Relaxed point defects in Mg2Cd2Te3Se (Cm)

Each is one defect in a periodic cell, named by the atoms that it adds and removes. Nearby atoms may have rearranged, and its site needn't be the most stable one. Unless it was free, the lattice is the bulk crystal's, which may come from another functional.

One Se vacancy (Cd12Mg12Se5Te18, charge +2), relaxed in r2SCAN+rVV10:
47
Lattice="6.0814 -6.7476 7.6611 6.0814 6.7476 7.6611 -8.8064 -6.7476 7.6806" pbc="T T T"
Mg -0.781 -2.262 3.97
Te 2.018 -2.384 4.276
Te 2.017 2.378 4.272
Cd 2.111 -0.003 5.584
Cd 2.819 -4.54 5.858
Se -1.926 -2.214 6.262
Mg -1.449 -4.458 7.462
Mg 6.203 -2.968 7.976
Mg 6.208 2.962 7.975
Te -6.172 -6.75 8.072
Te 1.249 -4.561 8.134
Te 1.229 -0.002 8.163
Cd -5.411 -4.504 9.512
Cd 2.134 -6.753 9.633
Cd 1.959 -2.307 9.55
Cd 1.96 2.301 9.551
Te 4.89 -6.745 10.037
Te -2.66 -4.397 9.998
Te 4.712 -2.224 10.115
Te 4.714 2.227 10.117
Mg -1.638 -6.747 10.837
Mg 5.297 -4.48 11.632
Mg -2.065 -2.221 11.635
Mg 5.34 0 11.678
Te 0.671 -2.214 12.019
Te 8.078 -0.003 12.039
Te 0.67 2.209 12.019
Te 0.76 -6.753 12.079
Cd 1.566 -9.079 13.401
Cd 1.563 -4.428 13.398
Cd 8.904 -2.214 13.515
Cd 1.556 -0.002 13.46
Se -3.349 -11.321 13.882
Se 4.153 -4.538 13.924
Se -3.347 -2.179 13.882
Se 4.15 -0.001 13.958
Mg 4.634 -2.293 15.12
Mg 4.583 -6.749 15.239
Te -0.023 -8.941 15.726
Te -0.016 -4.556 15.727
Te 7.333 -2.195 15.791
Cd 0.675 -2.246 17.18
Cd 0.648 -6.75 17.334
Te 3.428 -2.351 17.658
Te 3.405 -6.747 17.758
Mg 4.015 -4.527 19.298
Mg 3.271 -6.75 22.797

One Se vacancy (Cd12Mg12Se5Te18, charge -2), relaxed in r2SCAN+rVV10:
47
Lattice="6.0814 -6.7476 7.6611 6.0814 6.7476 7.6611 -8.8064 -6.7476 7.6806" pbc="T T T"
Mg -0.693 -2.33 3.841
Te 2.023 -2.069 4.452
Te 2.189 1.893 4.525
Cd 2.796 -4.451 5.663
Se -1.964 -2.241 6.166
Cd 4.148 -0.49 6.271
Mg -1.453 -4.471 7.457
Mg 5.709 -2.433 7.506
Mg -1.318 -0.029 7.51
Te 1.456 -0.045 7.914
Te -6.176 -6.731 8.116
Te 1.278 -4.512 8.073
Cd 2.037 2.169 9.498
Cd 1.973 -6.752 9.626
Cd 2.012 -2.22 9.563
Cd -5.574 -4.424 9.656
Te 4.856 2.188 9.836
Te -2.731 -4.383 9.935
Te 4.767 -6.732 10.088
Te 4.781 -2.392 10.203
Te -2.651 -8.724 10.256
Mg 5.294 -0.002 11.54
Mg -2.169 -2.195 11.574
Mg 5.509 -4.579 11.772
Te 0.621 -2.273 12.008
Te 8.065 -0.037 11.973
Te 0.652 2.263 11.963
Te 0.564 -6.693 12.061
Mg -2.338 -6.268 12.063
Cd 8.875 -2.38 13.31
Cd 1.454 -8.974 13.449
Cd 1.447 0.003 13.429
Cd 1.549 -4.502 13.503
Se -3.378 -2.145 13.844
Se -3.373 -11.401 13.852
Se 4.102 0.008 13.884
Se 4.174 -4.464 14.024
Mg -2.812 -4.602 14.646
Mg 4.61 -2.173 15.315
Te -0.264 -8.976 15.707
Te 7.367 -2.244 15.743
Te -0.122 -4.406 15.761
Cd 0.587 -6.721 17.167
Cd 0.651 -2.223 17.366
Te 3.4 -6.678 17.647
Mg 3.931 -4.406 19.24
Mg 3.252 -6.78 22.861

One Te vacancy (Cd12Mg12Se6Te17, charge +2), relaxed in r2SCAN+rVV10:
47
Lattice="6.0814 -6.7476 7.6611 6.0814 6.7476 7.6611 -8.8064 -6.7476 7.6806" pbc="T T T"
Mg -0.787 -2.269 3.923
Te 1.983 -2.149 4.36
Te 1.982 2.149 4.358
Cd 2.809 -4.433 5.753
Cd 2.942 0.001 5.883
Se -1.906 -2.236 6.248
Mg -1.417 -4.466 7.489
Mg 5.939 -2.262 7.557
Mg 5.941 2.263 7.558
Te 1.292 -4.502 8.1
Te 1.283 0.005 8.124
Cd 2.012 -6.747 9.589
Cd 1.985 -2.256 9.597
Cd 1.988 2.26 9.605
Cd -5.269 -4.002 9.885
Te 4.813 -6.747 10.036
Te -2.588 -4.516 10.061
Te 4.764 -2.223 10.08
Te 4.767 2.226 10.082
Mg 5.293 -4.475 11.583
Mg -2.124 -2.208 11.603
Mg 5.43 0 11.62
Mg -2.125 -6.746 11.687
Te 0.648 -6.752 12.016
Te 8.176 -0.003 12.01
Te 0.628 -2.29 12.08
Te 0.628 2.283 12.086
Cd 1.836 -0.006 12.929
Cd 1.591 -8.953 13.432
Cd 1.588 -4.549 13.431
Cd 8.894 -2.319 13.417
Se -3.339 -11.223 13.897
Se 4.174 -4.514 13.908
Se -3.336 -2.271 13.899
Se 4.22 -0.003 13.928
Se -3.272 -6.746 13.985
Mg 11.464 0.002 15.027
Mg 4.667 -2.287 15.15
Mg 4.661 -6.748 15.173
Te -0.112 -9.01 15.677
Te -0.11 -4.481 15.679
Te 7.375 -2.248 15.762
Cd 0.616 -6.747 17.188
Cd 0.818 -2.748 17.554
Te 3.397 -6.747 17.682
Te 3.498 -2.228 17.723
Mg 3.959 -4.537 19.265

One Te vacancy (Cd12Mg12Se6Te17, charge -2), relaxed in r2SCAN+rVV10:
47
Lattice="6.0814 -6.7476 7.6611 6.0814 6.7476 7.6611 -8.8064 -6.7476 7.6806" pbc="T T T"
Mg -0.751 -2.277 4.045
Te 2.068 -2.357 4.274
Te 2.116 2.369 4.405
Cd 2.834 -0.04 5.679
Cd 2.867 -4.542 5.863
Se -2.049 -2.244 6.231
Mg -1.385 -4.387 7.515
Te 1.318 0.035 8.071
Te -6.117 -6.74 8.155
Te 1.328 -4.607 8.221
Cd -5.319 -4.427 9.593
Cd 1.976 -2.234 9.573
Cd 1.945 2.339 9.574
Te 4.793 2.238 10.038
Te 4.805 -6.771 10.128
Te 4.798 -2.274 10.076
Te -2.518 -4.611 10.162
Cd 1.873 -6.371 10.554
Mg 5.334 -0.001 11.63
Mg -2.042 -6.973 11.673
Mg 5.406 -4.524 11.672
Mg -2.042 -2.279 11.674
Te 8.13 -0.028 11.995
Te 0.728 -2.236 12.094
Te 0.684 2.358 12.077
Cd 0.343 -8.213 12.564
Cd 1.663 -4.884 12.869
Cd 1.55 0.078 13.446
Cd 8.915 -2.167 13.69
Se -3.285 -11.288 13.948
Se -3.347 -6.816 13.936
Se 4.24 -4.484 13.967
Se -3.286 -2.261 13.987
Se 4.19 0.028 13.961
Mg 4.656 -6.821 15.129
Mg -2.71 -9.037 15.239
Mg -2.751 -4.569 15.186
Mg 4.763 -2.247 15.23
Mg 12.107 -0.014 15.256
Te 0.038 -4.689 15.411
Te 0.057 -9.047 15.55
Te 7.424 -1.912 16.079
Cd 0.587 -2.452 17.035
Cd 0.617 -6.837 17.154
Te 3.415 -6.824 17.719
Te 3.336 -2.374 17.671
Mg 4.028 -4.582 19.282

One Te vacancy (Cd12Mg12Se6Te17, charge -3, atomic moments summing to 0.4 μB), relaxed in r2SCAN+rVV10:
47
Lattice="6.0814 -6.7476 7.6611 6.0814 6.7476 7.6611 -8.8064 -6.7476 7.6806" pbc="T T T"
Mg -0.729 -2.281 4.081
Te 2.08 -2.364 4.334
Te 2.091 2.332 4.348
Cd 2.766 -0.024 5.742
Cd 2.854 -4.55 5.934
Se -1.958 -2.286 6.295
Mg -1.32 -4.443 7.557
Te -6.082 -6.738 8.12
Te 1.273 0.022 8.139
Te 1.378 -4.719 8.321
Cd -5.346 -4.39 9.525
Cd 1.961 -2.286 9.589
Cd 1.93 2.334 9.614
Te 4.955 -6.782 10.11
Te 4.801 -2.272 10.064
Te 4.782 2.253 10.065
Te -2.564 -4.58 10.154
Cd 2.046 -6.721 10.563
Mg -2.022 -2.257 11.645
Mg 5.333 -0.004 11.636
Mg 5.374 -4.514 11.686
Mg -2.034 -6.87 11.789
Te 8.13 0.003 11.984
Te 0.733 -2.288 12.11
Te 0.703 2.45 12.115
Cd 0.362 -8.089 12.458
Cd 1.438 -5.061 12.748
Cd 1.53 0.088 13.355
Cd 8.912 -2.202 13.592
Se -3.274 -11.259 13.942
Se 4.151 -4.51 13.939
Se -3.431 -6.766 14.001
Se -3.287 -2.242 13.953
Se 4.187 0.009 13.954
Mg 4.628 -6.802 15.136
Mg -2.687 -8.997 15.221
Mg -2.767 -4.526 15.212
Mg 4.729 -2.289 15.204
Te 0.007 -4.619 15.449
Te 0.079 -8.984 15.506
Te 7.431 -1.999 15.965
Cd 0.606 -6.787 17.138
Cd 0.599 -2.422 17.088
Te 3.407 -6.77 17.732
Te 3.351 -2.288 17.689
Mg 4.056 -4.507 19.274
Mg 3.356 -6.746 22.885

One Cd vacancy (Cd11Mg12Se6Te18, charge -2), relaxed in r2SCAN+rVV10:
47
Lattice="6.0814 -6.7476 7.6611 6.0814 6.7476 7.6611 -8.8064 -6.7476 7.6806" pbc="T T T"
Mg -0.603 -2.256 3.969
Te 2.087 -1.937 4.522
Te 2.084 1.931 4.517
Cd 2.8 -4.347 5.644
Se -1.92 -2.245 6.26
Mg -1.427 -4.493 7.534
Mg -1.31 0.002 7.569
Te 1.417 0.004 7.856
Te -6.173 -6.747 8.091
Te 1.304 -4.488 8.077
Cd 1.968 -2.127 9.497
Cd 1.969 2.135 9.498
Cd 2.037 -6.744 9.555
Cd -5.54 -4.518 9.732
Te 4.805 -6.746 10.057
Te -2.684 -4.514 10.057
Te 4.778 -2.266 10.056
Te 4.779 2.269 10.059
Mg 5.477 -4.487 11.628
Mg -2.137 -2.268 11.636
Mg 5.343 0 11.584
Mg -2.147 -6.745 11.713
Te 0.671 -6.748 12.019
Te 0.657 -2.265 11.994
Te 8.115 -0.003 12.036
Te 0.657 2.263 11.995
Cd 8.883 -2.409 13.305
Cd 1.489 -0.001 13.434
Cd 1.534 -8.997 13.463
Cd 1.531 -4.5 13.465
Se -3.348 -11.226 13.923
Se -3.361 -6.745 13.916
Se 4.16 -4.499 13.92
Se -3.348 -2.267 13.923
Se 4.132 0.001 13.907
Mg -2.827 -8.906 15.148
Mg -2.827 -4.585 15.149
Mg 4.655 -2.253 15.195
Te 7.386 -2.255 15.738
Te -0.079 -9.04 15.778
Te -0.08 -4.452 15.782
Cd 0.616 -6.747 17.232
Cd 0.543 -2.227 17.399
Te 3.419 -6.744 17.729
Te 3.401 -2.23 17.72
Mg 3.946 -4.474 19.299
Mg 3.251 -6.746 22.827

One interstitial Se atom (Cd12Mg12Se7Te18, charge -2), loosely relaxed in r2SCAN+rVV10:
49
Lattice="6.0814 -6.7476 7.6611 6.0814 6.7476 7.6611 -8.8064 -6.7476 7.6806" pbc="T T T"
Mg -0.722 -2.189 3.819
Te 2.029 -2.17 4.364
Te 1.721 2.257 4.366
Cd 2.951 -4.49 5.66
Cd 3.056 0.113 5.784
Se -1.961 -2.158 6.08
Mg -1.312 -4.496 7.055
Mg 6.076 -6.487 7.737
Mg 6.088 -2.533 7.755
Te 1.356 -4.496 7.951
Te 1.266 0.02 8.054
Te -6.063 -6.616 8.247
Te -2.238 -4.505 9.537
Cd 1.864 -6.736 9.569
Cd 1.853 -2.25 9.566
Cd 2.004 2.253 9.586
Cd -5.043 -4.508 9.881
Te 4.795 2.256 9.985
Te -2.678 -8.902 10.132
Te 4.637 -6.641 10.127
Te 4.628 -2.349 10.13
Mg 5.352 -0.049 11.476
Mg -2.297 -6.533 11.767
Mg 5.087 -4.491 11.819
Mg -2.317 -2.49 11.755
Te 0.539 -6.74 12.048
Te 0.521 -2.255 12.044
Te 8.105 -0.056 12.017
Te 0.651 2.25 12.034
Se -3.678 -4.522 12.518
Cd 9.103 -2.34 13.442
Cd 1.443 -8.967 13.488
Cd 1.376 -4.492 13.487
Cd 1.435 -0.031 13.482
Se 4.114 -0.084 13.738
Se -3.254 -11.25 13.882
Se 3.969 -4.494 14.122
Se -3.265 -1.849 14.244
Se -3.239 -7.168 14.266
Mg -2.941 -4.509 14.966
Mg 4.6 -6.795 15.244
Mg 4.595 -2.191 15.243
Te 7.339 -2.257 15.725
Te -0.212 -4.495 15.792
Te 0.03 -9.138 15.915
Cd 0.632 -6.738 17.226
Cd 0.63 -2.257 17.234
Te 3.403 -6.849 17.794
Mg 3.971 -4.502 19.227

One interstitial Se atom (Cd12Mg12Se7Te18, charge -1, atomic moments summing to 0.6 μB), loosely relaxed in r2SCAN+rVV10:
49
Lattice="6.0814 -6.7476 7.6611 6.0814 6.7476 7.6611 -8.8064 -6.7476 7.6806" pbc="T T T"
Mg -0.762 -2.21 3.806
Te 1.985 -2.218 4.36
Te 1.872 2.252 4.397
Cd 2.908 -4.495 5.722
Cd 2.92 0.02 5.816
Se -1.976 -2.164 6.085
Mg -1.333 -4.497 6.982
Mg 6.045 -6.536 7.723
Mg 6.046 -2.475 7.732
Te 1.291 -4.494 8.004
Te 1.237 0.002 8.107
Te -6.086 -6.639 8.237
Cd 1.897 -6.726 9.595
Te -2.151 -4.493 9.581
Cd 1.894 -2.259 9.595
Cd 2.004 2.254 9.594
Cd -5.051 -4.501 9.781
Te 4.793 2.253 9.945
Te 4.669 -6.63 10.14
Te 4.664 -2.368 10.144
Mg 5.314 -0.034 11.464
Mg -2.221 -6.702 11.814
Mg 5.207 -4.498 11.837
Mg -2.232 -2.317 11.796
Te 8.06 -0.02 12.019
Te 0.632 2.251 12.035
Te 0.577 -6.736 12.07
Te 0.569 -2.258 12.068
Se -3.448 -4.517 12.22
Cd 1.437 -8.986 13.486
Cd 1.429 -4.494 13.506
Cd 8.991 -2.259 13.474
Cd 1.432 -0.01 13.485
Se 4.102 -0.081 13.745
Se -3.289 -11.25 13.912
Se 4.022 -4.497 14.109
Se -3.343 -7.079 14.239
Se -3.347 -1.926 14.219
Mg -2.896 -4.499 14.931
Mg 4.589 -6.799 15.247
Mg 4.591 -2.193 15.243
Te -0.198 -4.495 15.781
Te 7.318 -2.241 15.77
Te -0.003 -9.11 15.898
Cd 0.605 -6.735 17.244
Cd 0.611 -2.261 17.25
Te 3.377 -6.816 17.787
Te 3.383 -2.186 17.786
Mg 3.947 -4.502 19.259

One interstitial Te atom (Cd12Mg12Se6Te19, charge -2), relaxed in r2SCAN+rVV10:
49
Lattice="6.0814 -6.7476 7.6611 6.0814 6.7476 7.6611 -8.8064 -6.7476 7.6806" pbc="T T T"
Mg -0.708 -2.166 3.839
Te 2.046 -2.185 4.373
Cd 3.029 -4.495 5.656
Cd 2.941 0.166 5.73
Se -1.929 -2.157 6.105
Mg -1.242 -4.492 7.058
Mg 5.835 2.229 7.392
Mg 6.107 -6.498 7.768
Mg 6.117 -2.516 7.784
Te 1.422 -4.495 7.924
Te 1.249 0.056 8.046
Te -6.023 -6.637 8.246
Cd 1.848 -6.761 9.519
Cd 1.837 -2.227 9.519
Te -2.067 -4.497 9.571
Cd 2.008 2.253 9.607
Cd -4.917 -4.508 9.713
Te 4.596 -6.665 10.112
Te 4.585 -2.314 10.111
Te 4.786 2.256 10.053
Mg 5.371 -0.068 11.502
Mg -2.243 -6.646 11.787
Mg 4.891 -4.484 11.807
Mg -2.26 -2.37 11.778
Te 7.554 -4.49 11.945
Te 0.569 -6.764 12.034
Te 0.556 -2.23 12.032
Te 8.127 -0.053 12.029
Te 0.677 2.251 12.059
Te -3.906 -4.522 12.424
Cd 9.017 -2.412 13.383
Cd 1.487 -8.964 13.493
Cd 1.294 -4.494 13.493
Cd 1.484 -0.033 13.489
Se 4.149 -0.081 13.769
Se -3.19 -11.249 13.91
Se 3.874 -4.492 14.147
Se -3.239 -7.159 14.293
Se -3.254 -1.855 14.276
Mg 4.594 -6.769 15.232
Mg 4.596 -2.215 15.235
Te 7.333 -2.296 15.708
Te -0.237 -4.499 15.82
Te 0.068 -9.117 15.914
Cd 0.647 -6.73 17.246
Cd 0.646 -2.269 17.252
Te 3.419 -6.815 17.792
Te 3.42 -2.189 17.792
Mg 4.007 -4.501 19.254

One interstitial Te atom (Cd12Mg12Se6Te19, charge -1, atomic moments summing to 0.6 μB), relaxed in r2SCAN+rVV10:
49
Lattice="6.0814 -6.7476 7.6611 6.0814 6.7476 7.6611 -8.8064 -6.7476 7.6806" pbc="T T T"
Mg -0.744 -2.182 3.825
Te 2.005 -2.197 4.381
Cd 3.016 -4.499 5.629
Cd 2.838 0.073 5.854
Se -1.96 -2.164 6.098
Mg -1.237 -4.495 6.959
Mg 5.845 2.251 7.367
Mg 6.053 -6.556 7.719
Mg 6.055 -2.445 7.726
Te 1.425 -4.495 7.918
Te -6.063 -6.658 8.213
Te 1.219 -0.021 8.183
Cd -4.576 -4.498 9.144
Cd 1.902 -6.691 9.593
Te -1.767 -4.485 9.6
Cd 1.903 -2.305 9.603
Cd 1.986 2.249 9.622
Te 4.767 2.252 10.028
Te 4.667 -6.627 10.135
Te 4.669 -2.371 10.141
Mg 5.334 -0.061 11.487
Mg -2.238 -6.714 11.822
Mg -2.244 -2.29 11.809
Te -3.937 -4.508 11.885
Mg 4.98 -4.5 11.908
Te 8.081 -0.053 12.043
Te 0.568 -6.706 12.073
Te 0.563 -2.287 12.079
Te 0.654 2.249 12.072
Te 7.659 -4.503 12.195
Cd 1.458 -8.943 13.449
Cd 8.915 -2.329 13.508
Cd 1.456 -0.052 13.453
Cd 1.32 -4.498 13.609
Se 4.12 -0.078 13.762
Se -3.212 -11.245 13.909
Se -3.346 -7.015 14.248
Se 3.897 -4.498 14.208
Se -3.349 -1.984 14.238
Mg 4.592 -6.804 15.258
Mg 4.593 -2.191 15.254
Te 7.302 -2.229 15.839
Te 0.022 -9.084 15.871
Te -0.263 -4.497 15.885
Cd 0.627 -6.752 17.284
Cd 0.633 -2.243 17.283
Te 3.392 -6.809 17.803
Te 3.397 -2.183 17.8
Mg 3.994 -4.495 19.25

Se in place of one Mg atom (Cd12Mg11Se7Te18, charge -2), loosely relaxed in r2SCAN+rVV10:
48
Lattice="6.0814 -6.7476 7.6611 6.0814 6.7476 7.6611 -8.8064 -6.7476 7.6806" pbc="T T T"
Mg -0.764 -2.25 3.917
Te 2.014 -2.33 4.198
Te 2.01 2.315 4.194
Cd 2.385 -0.005 5.617
Cd 2.944 -4.474 5.752
Se -1.92 -2.232 6.23
Se 4.565 -0.002 7.045
Mg -1.462 -4.481 7.527
Te 1.314 -4.491 8.036
Te -6.134 -6.761 8.078
Te 1.114 -0.007 8.158
Cd -5.161 -4.557 9.54
Cd 1.972 -6.765 9.558
Cd 2.08 -2.255 9.554
Cd 2.083 2.241 9.554
Te 4.787 -6.756 9.977
Te 4.85 -2.282 10.03
Te 4.853 2.276 10.031
Te -2.476 -8.832 10.057
Te -2.478 -4.68 10.06
Mg -2.095 -2.379 11.508
Mg 5.313 -4.509 11.573
Mg 5.334 -0.003 11.581
Te 0.587 -6.763 11.977
Te 0.692 -2.282 11.999
Te 8.125 -0.005 12.015
Te 0.691 2.264 12
Cd 1.527 -8.931 13.409
Se -2.123 -6.758 13.354
Cd 1.518 -4.589 13.402
Cd 9.029 -2.289 13.404
Cd 1.525 -0.009 13.405
Se -3.238 -11.2 13.875
Se 4.155 -4.532 13.885
Se -3.236 -2.307 13.873
Se 4.158 -0.008 13.883
Mg -2.672 -8.829 15.008
Mg -2.668 -4.679 15.003
Mg 4.514 -6.753 15.22
Mg 4.614 -2.286 15.183
Te 7.393 -2.281 15.686
Te 0.013 -9.073 15.789
Te 0.015 -4.447 15.79
Cd 0.645 -6.761 17.217
Cd 0.921 -2.219 17.205
Te 3.407 -6.753 17.782
Mg 3.986 -4.38 19.171
Mg 3.319 -6.753 22.765

Se in place of one Mg atom (Cd12Mg11Se7Te18, charge -4), loosely relaxed in r2SCAN+rVV10:
48
Lattice="6.0814 -6.7476 7.6611 6.0814 6.7476 7.6611 -8.8064 -6.7476 7.6806" pbc="T T T"
Mg -0.649 -2.05 4.156
Te 2.159 -2.123 4.365
Te 2.154 2.098 4.353
Cd 3.648 -0.007 5.592
Cd 2.907 -4.483 5.677
Se -1.978 -2.158 6.343
Mg -1.431 -4.488 7.426
Te -6.134 -6.756 8.032
Te 1.339 -4.499 8.019
Te 1.082 -0.014 8.079
Se 4.523 0.014 8.134
Cd 2.205 -6.766 9.496
Cd -5.328 -4.468 9.519
Cd 2.124 -2.195 9.519
Cd 2.141 2.159 9.521
Te 4.979 -6.755 9.948
Te -2.589 -4.569 9.886
Te 4.828 -2.553 10.311
Te 4.834 2.544 10.339
Mg 5.192 -0.007 11.372
Mg -2.139 -2.412 11.523
Te 0.712 -6.757 11.788
Mg 5.424 -4.702 11.802
Te 0.653 -2.298 11.971
Te 8.011 -0.016 11.993
Te 0.656 2.278 11.968
Se -2.55 -6.761 12.863
Cd 1.506 -8.889 13.334
Cd 1.501 -4.626 13.342
Cd 8.994 -2.299 13.335
Cd 1.515 -0.01 13.354
Se 4.148 -0.013 13.808
Se -3.277 -11.152 13.876
Se -3.273 -2.355 13.872
Se 4.105 -4.603 13.995
Mg -2.782 -8.509 14.789
Mg -2.769 -4.99 14.772
Mg 4.659 -2.28 15.088
Mg 4.495 -6.753 15.423
Te -0.127 -8.999 15.677
Te -0.125 -4.506 15.686
Te 7.429 -2.285 15.681
Cd 0.529 -6.757 17.206
Cd 0.759 -2.288 17.191
Te 3.5 -2.19 17.548
Te 3.271 -6.751 17.901
Mg 3.945 -4.345 19.191
Mg 3.338 -6.752 22.672

Se in place of one Mg atom (Cd12Mg11Se7Te18, charge -1, atomic moments summing to 0.6 μB), relaxed in r2SCAN+rVV10:
48
Lattice="6.0814 -6.7476 7.6611 6.0814 6.7476 7.6611 -8.8064 -6.7476 7.6806" pbc="T T T"
Mg -0.756 -2.25 3.961
Te 2.027 -2.312 4.226
Te 2.03 2.282 4.231
Cd 2.898 -4.5 5.738
Cd 2.525 -0.018 5.671
Se -1.917 -2.244 6.266
Se 4.885 -0.011 6.945
Mg -1.467 -4.506 7.546
Te 1.298 -4.482 8.039
Te -6.144 -6.754 8.073
Te 1.192 -0.009 8.139
Cd 2.046 -6.754 9.48
Cd -5.248 -4.514 9.517
Cd 2.061 -2.267 9.57
Cd 2.065 2.25 9.564
Te 4.816 -6.756 10.019
Te -2.55 -4.638 10.078
Te 4.823 -2.301 10.066
Te 4.827 2.278 10.066
Mg -2.109 -2.349 11.537
Mg 5.328 -4.516 11.625
Mg 5.322 -0.012 11.592
Te 0.714 -6.748 11.948
Te 0.672 -2.262 12.001
Te 8.102 -0.017 11.992
Te 0.672 2.256 11.995
Se -2.013 -6.751 12.974
Cd 1.553 -8.964 13.385
Cd 1.554 -4.536 13.392
Cd 8.983 -2.278 13.404
Cd 1.525 0.001 13.412
Se -3.283 -11.254 13.873
Se 4.166 -4.517 13.93
Se -3.28 -2.261 13.878
Se 4.15 -0.007 13.895
Mg -2.757 -9.011 15.116
Mg -2.754 -4.506 15.118
Mg 4.566 -6.755 15.222
Mg 4.611 -2.255 15.209
Te -0.041 -9.017 15.723
Te -0.041 -4.498 15.728
Te 7.379 -2.281 15.701
Cd 0.644 -6.76 17.221
Cd 0.83 -2.248 17.174
Te 3.524 -2.123 17.74
Te 3.405 -6.756 17.758
Mg 3.971 -4.413 19.193
Mg 3.307 -6.755 22.801

Se in place of one Mg atom (Cd12Mg11Se7Te18, charge -3, atomic moments summing to 0.7 μB), loosely relaxed in r2SCAN+rVV10:
48
Lattice="6.0814 -6.7476 7.6611 6.0814 6.7476 7.6611 -8.8064 -6.7476 7.6806" pbc="T T T"
Mg -0.694 -2.125 4.083
Te 2.12 -2.19 4.303
Te 2.119 2.167 4.301
Cd 3.471 -0.012 5.468
Cd 2.904 -4.48 5.712
Se -1.966 -2.181 6.312
Mg -1.439 -4.477 7.481
Se 4.616 0.019 7.863
Te 1.33 -4.485 8.039
Te 1.156 -0.011 8.022
Te -6.137 -6.756 8.061
Cd 2.097 -6.764 9.529
Cd -5.287 -4.471 9.509
Cd 2.091 -2.184 9.532
Cd 2.1 2.157 9.535
Te 4.889 -6.757 9.973
Te -2.569 -4.597 9.96
Te 4.838 -2.442 10.223
Te 4.839 2.431 10.246
Mg -2.121 -2.377 11.51
Mg 5.261 -0.007 11.538
Mg 5.389 -4.632 11.73
Te 0.599 -6.759 11.837
Te 0.664 -2.288 11.981
Te 8.067 -0.016 12.003
Te 0.662 2.267 11.981
Se -2.613 -6.772 12.985
Cd 1.52 -8.887 13.32
Cd 1.522 -4.63 13.321
Cd 8.99 -2.299 13.373
Cd 1.51 -0.01 13.381
Se -3.272 -11.187 13.876
Se -3.266 -2.319 13.865
Se 4.138 -0.011 13.884
Se 4.122 -4.581 13.962
Mg -2.724 -4.784 14.837
Mg -2.749 -8.722 14.881
Mg 4.645 -2.291 15.14
Mg 4.552 -6.752 15.359
Te -0.077 -9.004 15.68
Te -0.07 -4.506 15.682
Te 7.413 -2.292 15.698
Cd 0.561 -6.757 17.205
Cd 0.796 -2.288 17.175
Te 3.515 -2.164 17.617
Te 3.313 -6.746 17.841
Mg 3.958 -4.373 19.185
Mg 3.33 -6.753 22.735

Te in place of one Mg atom (Cd12Mg11Se6Te19, charge +2), loosely relaxed in r2SCAN+rVV10:
48
Lattice="6.0814 -6.7476 7.6611 6.0814 6.7476 7.6611 -8.8064 -6.7476 7.6806" pbc="T T T"
Mg -0.748 -2.236 3.98
Te 2.026 -2.246 4.377
Te 2.025 2.242 4.375
Cd 2.898 -4.503 5.765
Cd 2.83 -0.001 5.808
Se -1.972 -2.224 6.27
Mg -1.364 -4.507 7.361
Mg 6.014 -2.324 7.614
Mg 6.011 2.322 7.612
Te -6.154 -6.751 8.034
Te 1.29 -4.458 8.071
Te 1.262 -0.003 8.107
Cd 2.113 -6.754 9.351
Cd -5.576 -4.535 9.576
Cd 2.057 -2.231 9.563
Cd 2.058 2.224 9.56
Te -2.675 -4.398 9.939
Te 4.805 -6.745 10.08
Te 4.795 -2.269 10.106
Te 4.795 2.271 10.105
Te -2.056 -6.747 11.565
Mg 5.332 -4.509 11.643
Mg 5.343 0.001 11.595
Mg -2.095 -2.178 11.721
Te 0.812 -6.748 11.928
Te 0.654 -2.245 11.978
Te 8.093 0.001 12.046
Te 0.655 2.247 11.977
Cd 8.976 -2.247 13.421
Cd 1.523 0.002 13.389
Cd 1.505 -9.102 13.484
Cd 1.497 -4.394 13.484
Se 4.105 -4.525 13.93
Se 4.128 0.001 13.883
Se -3.305 -11.249 13.971
Se -3.308 -2.249 13.969
Se -3.391 -6.75 14.194
Mg 4.715 -2.242 15.017
Mg 4.633 -6.747 15.213
Te 7.369 -2.301 15.725
Te -0.05 -8.972 15.78
Te -0.055 -4.527 15.781
Cd 0.505 -2.219 17.238
Cd 0.646 -6.75 17.318
Te 3.407 -2.351 17.598
Te 3.419 -6.745 17.747
Mg 3.987 -4.566 19.384
Mg 3.266 -6.749 22.877

Te in place of one Mg atom (Cd12Mg11Se6Te19, charge +1, atomic moments summing to 0.6 μB), relaxed in r2SCAN+rVV10:
48
Lattice="6.0814 -6.7476 7.6611 6.0814 6.7476 7.6611 -8.8064 -6.7476 7.6806" pbc="T T T"
Mg -0.741 -2.219 3.975
Te 2.013 -2.218 4.43
Te 2.014 2.213 4.431
Cd 2.875 -4.503 5.777
Cd 2.943 -0.004 5.879
Se -1.934 -2.215 6.269
Mg -1.364 -4.49 7.382
Mg 5.961 -2.241 7.581
Mg 5.958 2.234 7.58
Te -6.168 -6.75 8.034
Te 1.298 -4.498 8.11
Te 1.268 -0.001 8.13
Cd 2.148 -6.748 9.502
Cd -5.663 -4.525 9.6
Cd 2.043 -2.244 9.577
Cd 2.039 2.243 9.575
Te -2.784 -4.296 9.836
Te 4.883 -6.745 10.037
Te 4.789 -2.281 10.118
Te 4.787 2.281 10.117
Te -1.854 -6.746 11.089
Mg 5.341 -4.526 11.64
Mg 5.329 0.001 11.599
Mg -2.112 -2.219 11.712
Te 0.647 -2.262 12.004
Te 8.086 -0.002 12.042
Te 0.644 2.262 12.004
Te 0.951 -6.747 12.063
Cd 8.957 -2.249 13.438
Cd 1.523 0.002 13.393
Cd 1.532 -9.106 13.538
Cd 1.531 -4.389 13.539
Se 4.148 -4.533 13.932
Se 4.133 0.001 13.895
Se -3.32 -11.226 13.966
Se -3.32 -2.273 13.967
Se -3.326 -6.752 14.12
Mg 4.715 -2.256 15.043
Mg 4.643 -6.748 15.233
Te -0.1 -8.975 15.788
Te -0.102 -4.529 15.785
Te 7.378 -2.249 15.77
Cd 0.643 -6.752 17.302
Cd 0.416 -2.232 17.258
Te 3.296 -2.45 17.496
Te 3.419 -6.746 17.768
Mg 3.967 -4.526 19.371
Mg 3.269 -6.749 22.817
